Relaxed structures: P42/mnm MgF2(100) on Fm-3m GeTe(100)

4 cells of MgF2(100) on 3 of GeTe(100), with [001] along [001]; the film is strained by −1.8% and −2.8% in the plane and +2.7% along its normal. The learned potential PET-MAD placed the film on the substrate, for up to three pairs of terminations. DFT then relaxed up to 6 Å on each side of the interface, with the rest of the substrate held and the rest of the film rigid, and the same atoms of each slab alone.

The interface (64 F, 24 Ge, 32 Mg and 24 Te atoms), relaxed in r2SCAN+rVV10:
144
Lattice="4.2036 4.2036 0 -8.4071 4.2036 0 0 0 56" pbc="T T F"
Te -4.203 4.084 6.886
Te 0.001 4.084 6.886
Te -4.203 8.287 6.886
Ge -2.101 2.268 7.058
Ge 2.103 2.268 7.058
Ge -2.101 6.472 7.058
Ge -0.004 0.091 9.72
Ge -4.208 4.295 9.72
Ge -0.004 4.295 9.72
Te -2.101 2.001 9.84
Te -6.305 6.205 9.84
Te -2.101 6.205 9.84
Te 0 0 12.862
Ge -2.102 2.102 12.862
Ge 2.102 2.102 12.862
Te -4.204 4.204 12.862
Te 0 4.204 12.862
Ge -2.102 6.305 12.862
Ge 0 0 15.835
Te -2.102 2.102 15.835
Te 2.102 2.102 15.835
Ge -4.204 4.204 15.835
Ge 0 4.204 15.835
Te -2.102 6.305 15.835
Te 0 0 18.807
Ge -2.102 2.102 18.807
Ge 2.102 2.102 18.807
Te -4.204 4.204 18.807
Te 0 4.204 18.807
Ge -2.102 6.305 18.807
Ge 0 0 21.779
Te -2.102 2.102 21.779
Te 2.102 2.102 21.779
Ge -4.204 4.204 21.779
Ge 0 4.204 21.779
Te -2.102 6.305 21.779
Te -4.222 4.163 24.82
Te -0.013 4.156 24.812
Te -4.213 8.364 24.849
Ge -2.1 2.234 24.942
Ge 2.119 2.237 24.93
Ge -2.076 6.424 24.913
Ge 0.041 0.194 27.623
Ge -4.165 4.41 27.597
Ge 0.064 4.384 27.588
Te -2.131 2.068 27.746
Te -2.11 6.248 27.726
Te -6.326 6.253 27.823
F -0.469 2.337 30.606
F 1.612 4.462 30.619
F -3.67 5.507 30.623
F -5.784 3.47 30.672
Mg -1.036 0.801 31.548
Mg 1.086 2.885 31.524
Mg -2.106 6.072 31.531
Mg -4.197 3.958 31.568
F 2.897 3.179 32.345
F -2.365 4.239 32.339
F -0.27 6.328 32.33
F 0.785 1.077 32.357
F -1.877 1.641 33.083
F 0.231 3.735 33.072
F -5.022 4.79 33.112
F -2.927 6.888 33.097
Mg -1.522 3.392 33.907
Mg -6.781 4.44 33.919
Mg 0.575 5.488 33.904
Mg -4.68 6.546 33.922
F -3.262 3.023 34.772
F -1.157 5.124 34.776
F -6.414 6.176 34.784
F -4.312 8.278 34.783
F -0.633 2.497 35.421
F -5.888 3.547 35.429
F 1.47 4.598 35.42
F -3.786 5.651 35.43
Mg -1.006 0.769 36.29
Mg 1.096 2.871 36.29
Mg -4.159 3.922 36.29
Mg -2.057 6.023 36.29
F 0.704 1.158 37.175
F 2.806 3.26 37.175
F -2.449 4.311 37.175
F -0.347 6.412 37.175
F -1.925 1.686 37.758
F 0.176 3.788 37.758
F -5.078 4.838 37.758
F -2.976 6.94 37.758
Mg -1.532 3.396 38.644
Mg -6.787 4.447 38.644
Mg 0.57 5.497 38.644
Mg -4.685 6.548 38.644
F -3.24 3.004 39.534
F -1.138 5.106 39.534
F -6.392 6.157 39.534
F -4.29 8.258 39.534
F -0.612 2.479 40.111
F -5.867 3.53 40.111
F 1.49 4.581 40.111
F -3.765 5.632 40.111
Mg -1.006 0.769 41.001
Mg 1.096 2.871 41.001
Mg -4.159 3.922 41.001
Mg -2.057 6.023 41.001
F 0.704 1.158 41.886
F 2.806 3.26 41.886
F -2.449 4.311 41.886
F -0.347 6.412 41.886
F -1.925 1.686 42.468
F 0.176 3.788 42.468
F -5.078 4.838 42.468
F -2.976 6.94 42.468
Mg -1.532 3.396 43.355
Mg -6.787 4.447 43.355
Mg 0.57 5.497 43.355
Mg -4.685 6.548 43.355
F -3.256 3.018 44.23
F -1.154 5.12 44.23
F -6.408 6.17 44.23
F -4.306 8.272 44.23
F -0.632 2.498 44.861
F -5.887 3.549 44.861
F 1.469 4.6 44.861
F -3.785 5.651 44.861
Mg -1.003 0.767 45.724
Mg 1.099 2.868 45.724
Mg -4.156 3.919 45.724
Mg -2.054 6.021 45.724
F 0.743 1.121 46.573
F 2.845 3.223 46.573
F -2.409 4.274 46.573
F -0.307 6.376 46.573
F -1.844 1.609 47.293
F 0.258 3.71 47.293
F -4.996 4.761 47.293
F -2.895 6.863 47.293
Mg -1.564 3.431 48.109
Mg -6.819 4.482 48.109
Mg 0.538 5.532 48.109
Mg -4.717 6.583 48.109
F -3.077 2.843 49.08
F -0.976 4.944 49.08
F -6.23 5.995 49.08
F -4.128 8.097 49.08

The strained slab of P42/mnm MgF2(100) alone (64 F and 32 Mg atoms), relaxed in r2SCAN+rVV10:
96
Lattice="4.2036 4.2036 0 -8.4071 4.2036 0 0 0 32" pbc="T T F"
F -0.467 2.328 6.761
F -5.721 3.379 6.761
F 1.635 4.43 6.761
F -3.62 5.481 6.761
Mg -1.046 0.805 7.712
Mg 1.056 2.907 7.712
Mg -4.198 3.958 7.712
Mg -2.096 6.06 7.712
F 0.776 1.085 8.529
F 2.878 3.186 8.528
F -2.376 4.237 8.528
F -0.274 6.339 8.529
F -1.887 1.645 9.252
F 0.215 3.747 9.253
F -5.039 4.797 9.253
F -2.938 6.899 9.252
Mg -1.533 3.393 10.091
Mg -6.788 4.444 10.091
Mg 0.568 5.495 10.091
Mg -4.686 6.546 10.091
F -3.264 3.022 10.96
F -1.162 5.124 10.96
F -6.417 6.175 10.96
F -4.315 8.277 10.96
F -0.636 2.495 11.595
F -5.89 3.546 11.595
F 1.466 4.597 11.596
F -3.788 5.648 11.595
Mg -1.013 0.77 12.468
Mg 1.089 2.872 12.468
Mg -4.165 3.923 12.468
Mg -2.064 6.025 12.468
F 0.697 1.159 13.353
F 2.799 3.261 13.353
F -2.456 4.312 13.353
F -0.354 6.414 13.353
F -1.932 1.687 13.935
F 0.17 3.789 13.935
F -5.085 4.84 13.935
F -2.983 6.942 13.935
Mg -1.539 3.397 14.822
Mg -6.793 4.448 14.822
Mg 0.563 5.499 14.822
Mg -4.692 6.55 14.822
F -3.247 3.005 15.712
F -1.145 5.107 15.712
F -6.399 6.158 15.712
F -4.297 8.26 15.712
F -0.619 2.48 16.289
F -5.874 3.531 16.289
F 1.482 4.582 16.289
F -3.772 5.633 16.289
Mg -1.013 0.77 17.179
Mg 1.089 2.872 17.179
Mg -4.165 3.923 17.179
Mg -2.064 6.025 17.179
F 0.697 1.159 18.064
F 2.799 3.261 18.064
F -2.456 4.312 18.064
F -0.354 6.414 18.064
F -1.932 1.687 18.646
F 0.17 3.789 18.646
F -5.085 4.84 18.646
F -2.983 6.942 18.646
Mg -1.539 3.397 19.533
Mg -6.793 4.448 19.533
Mg 0.563 5.499 19.533
Mg -4.692 6.55 19.533
F -3.263 3.019 20.408
F -1.161 5.121 20.408
F -6.415 6.172 20.408
F -4.314 8.274 20.408
F -0.64 2.5 21.039
F -5.894 3.551 21.039
F 1.462 4.601 21.039
F -3.792 5.652 21.039
Mg -1.01 0.768 21.902
Mg 1.092 2.87 21.902
Mg -4.162 3.921 21.902
Mg -2.061 6.022 21.902
F 0.736 1.123 22.75
F 2.838 3.224 22.75
F -2.416 4.275 22.75
F -0.314 6.377 22.75
F -1.851 1.61 23.471
F 0.251 3.712 23.471
F -5.003 4.763 23.471
F -2.902 6.864 23.471
Mg -1.571 3.432 24.287
Mg -6.825 4.483 24.287
Mg 0.531 5.534 24.287
Mg -4.724 6.585 24.287
F -3.084 2.844 25.257
F -0.983 4.946 25.257
F -6.237 5.997 25.257
F -4.135 8.099 25.257
